Relaxed point defects in GaCuHg2Be2Te6 (P21)

Each is one defect in a periodic cell, named by the atoms that it adds and removes. Nearby atoms may have rearranged, and its site needn't be the most stable one. Unless it was free, the lattice is the bulk crystal's, which may come from another functional.

One interstitial H atom (Be8Cu4Ga4HHg8Te24, charge +1), loosely relaxed in r2SCAN+rVV10:
49
Lattice="8.5358 -7.0441 -0.072 8.5358 7.0441 -0.072 -2.2294 0 11.0048" pbc="T T T"
Te 10.472 -4.431 1.052
Cu 14.945 -0.005 1.125
Te 10.525 2.606 1.11
Te 6.575 -4.501 1.19
Ga 10.566 -0.071 1.165
Ga 2.009 -0.029 1.247
Cu 6.43 0.022 1.179
Te 6.569 2.569 1.192
Be 8.59 -3.553 2.305
Te 8.438 -1.096 2.283
Be 8.589 3.497 2.302
Te 8.435 5.947 2.294
Hg 4.356 -3.391 2.432
Te 12.838 -0.69 2.396
Hg 4.218 3.56 2.407
Te 4.306 -0.63 2.462
Te 8.695 -4.221 4.682
Te 8.714 2.775 4.669
Be 12.683 -0.017 4.784
Be 4.168 -0.038 4.88
Hg 8.491 -0.021 4.893
Hg -0.007 0.051 4.944
Te 12.504 2.42 4.865
Te 4.003 2.406 5.011
Hg 6.357 3.696 5.723
Te 10.845 -1.11 5.91
Hg 6.322 -3.534 5.98
Be 10.662 -3.538 6.012
Te 2.297 -1.107 5.985
Be 10.664 3.512 5.998
Te 14.679 -0.644 6.109
Te 6.134 -0.74 6.184
Te 10.497 2.832 8.387
Hg 10.579 0.037 8.467
Be 14.757 -0.033 8.508
Te 6.252 2.419 8.488
Te 1.916 2.834 8.471
Te 6.336 -4.616 8.581
Be 6.215 -0.081 8.558
Hg 2.043 0.043 8.55
Ga 4.227 -3.555 9.713
Cu 8.355 -3.512 9.684
Te 8.242 -0.952 9.666
Ga 4.143 3.517 9.73
Cu 8.406 3.529 9.7
Te -0.296 -0.955 9.752
Te 4.328 -0.92 9.825
Te 12.867 -0.905 9.755
H 7.171 2.603 10.099

One interstitial H atom (Be8Cu4Ga4HHg8Te24, atomic moments summing to 0.6 μB), loosely relaxed in r2SCAN+rVV10:
49
Lattice="8.5358 -7.0441 -0.072 8.5358 7.0441 -0.072 -2.2294 0 11.0048" pbc="T T T"
Te 10.485 -4.43 1.04
Cu 14.973 0.002 1.133
Te 10.544 2.603 1.128
Te 6.599 -4.504 1.22
Ga 10.589 -0.065 1.168
Ga 2.02 -0.031 1.238
Cu 6.453 0.014 1.195
Te 6.624 2.543 1.263
Be 8.599 -3.554 2.293
Te 8.467 -1.104 2.283
Be 8.611 3.485 2.335
Te 8.458 5.931 2.298
Hg 4.359 -3.406 2.427
Te 12.862 -0.692 2.396
Hg 4.257 3.55 2.376
Te 4.318 -0.638 2.454
Te 8.669 -4.222 4.662
Te 8.71 2.774 4.69
Be 12.683 -0.016 4.785
Hg -0.001 0.043 4.946
Be 4.166 -0.034 4.869
Hg 8.503 -0.021 4.891
Te 12.49 2.417 4.874
Te 3.97 2.404 4.977
Hg 6.322 3.678 5.741
Te 10.85 -1.115 5.916
Hg 6.303 -3.536 5.999
Be 10.628 -3.544 5.987
Te 2.31 -1.113 5.987
Be 10.65 3.507 6.012
Te 14.679 -0.645 6.112
Te 6.137 -0.736 6.174
Te 6.263 2.375 8.432
Te 1.846 2.841 8.401
Te 10.441 2.843 8.375
Be 14.772 -0.004 8.512
Hg 10.621 0.063 8.485
Te 6.317 -4.614 8.591
Be 6.247 -0.07 8.551
Hg 2.072 0.075 8.558
Ga 4.184 -3.557 9.726
Cu 8.329 -3.497 9.674
Te -0.284 -0.964 9.745
Te 8.268 -0.943 9.669
Ga 4.113 3.491 9.731
Cu 8.352 3.512 9.713
Te 4.354 -0.904 9.822
Te 12.896 -0.875 9.754
H 7.03 2.662 10.097

One interstitial H atom (Be16Cu8Ga8HHg16Te48, charge -1), relaxed in r2SCAN+rVV10:
97
Lattice="0 14.0882 0 -6.3065 7.0441 -10.9328 -10.7652 7.0441 11.0768" pbc="T T T"
Be -6.271 10.539 -8.557
Te -6.371 13.003 -8.619
Be -6.305 17.576 -8.563
Te -6.422 20.024 -8.599
Te -6.195 9.8 -6.191
Te -6.209 16.913 -6.178
Hg -6.342 14.143 -6.061
Hg -6.477 6.965 -5.969
Be -10.668 14.054 -5.964
Be -10.705 21.112 -5.97
Te -10.856 16.491 -5.861
Te -10.85 23.552 -5.837
Te -4.032 5.934 -5.042
Te -4.026 12.991 -5.001
Be -4.212 10.557 -4.904
Be -4.209 17.594 -4.895
Hg -8.49 10.597 -4.817
Hg -8.541 17.638 -4.774
Te -8.658 13.39 -4.676
Te -8.776 20.417 -4.593
Hg -4.166 7.146 -2.509
Te -4.363 9.925 -2.482
Hg -4.241 14.199 -2.477
Te -4.363 16.985 -2.477
Te -12.878 16.936 -2.396
Hg -12.746 21.236 -2.396
Te -12.899 24.019 -2.372
Hg -12.914 14.117 -2.297
Be -8.576 14.054 -2.296
Te -8.494 9.489 -2.225
Te -8.492 16.52 -2.206
Be -8.585 21.115 -2.23
Ga -2.08 3.515 -1.221
Te -6.509 6.14 -1.2
Ga -2.094 10.564 -1.224
Te -6.544 13.165 -1.181
Cu -6.46 17.669 -1.152
Te -1.941 6.152 -1.127
Ga -10.619 10.578 -1.122
Cu -6.459 10.61 -1.149
Te -10.503 13.212 -1.101
Te -1.983 13.204 -1.143
Ga -10.634 17.6 -1.116
Cu -14.994 17.655 -1.137
Te -15.033 20.211 -1.073
Cu -15.003 24.762 -1.075
Te -15.154 13.207 -0.956
Te -10.503 20.244 -1.03
Cu -2.108 7.072 1.242
Te -6.602 9.686 1.223
Cu -2.099 14.136 1.222
Cu -10.493 14.169 1.243
Te -6.596 16.726 1.212
Te -15.13 16.788 1.241
Te -2.01 2.599 1.276
Ga -6.46 7.044 1.302
Te -2.026 9.627 1.268
Ga -6.461 14.085 1.314
Cu -10.603 21.181 1.329
Te -15.147 23.765 1.293
Te -10.544 9.646 1.363
Te -10.576 16.71 1.382
Ga -14.982 21.13 1.411
Ga -14.958 14.224 1.812
Te -8.566 13.022 2.442
Be -8.517 17.586 2.439
Te -8.582 20.053 2.404
Hg -4.334 3.595 2.547
Be -8.514 10.555 2.459
Hg -4.33 10.659 2.543
Te -12.576 13.341 2.51
Te -4.201 6.382 2.566
Te -4.187 13.445 2.561
Hg -12.899 10.581 2.676
Hg -12.94 17.741 2.684
Te -12.711 20.518 2.658
H -14.951 14.85 3.56
Be -13.825 14.384 4.304
Te -8.442 9.876 4.846
Te -8.394 16.891 4.814
Hg -8.558 7.095 4.984
Hg -8.655 14.09 5.088
Be -12.881 21.123 5.051
Te -13.072 16.518 5.175
Te -13.03 23.558 5.223
Te -6.26 12.962 6.022
Te -6.24 5.942 6.055
Be -6.436 10.525 6.146
Hg -10.681 17.629 6.23
Be -6.436 17.6 6.151
Hg -10.709 10.772 6.28
Te -10.893 20.419 6.347
Te -10.97 13.482 6.428
Be -10.78 21.072 8.742
Te -10.73 9.459 8.768
Be -10.73 14.035 8.758
Te -10.705 16.528 8.807
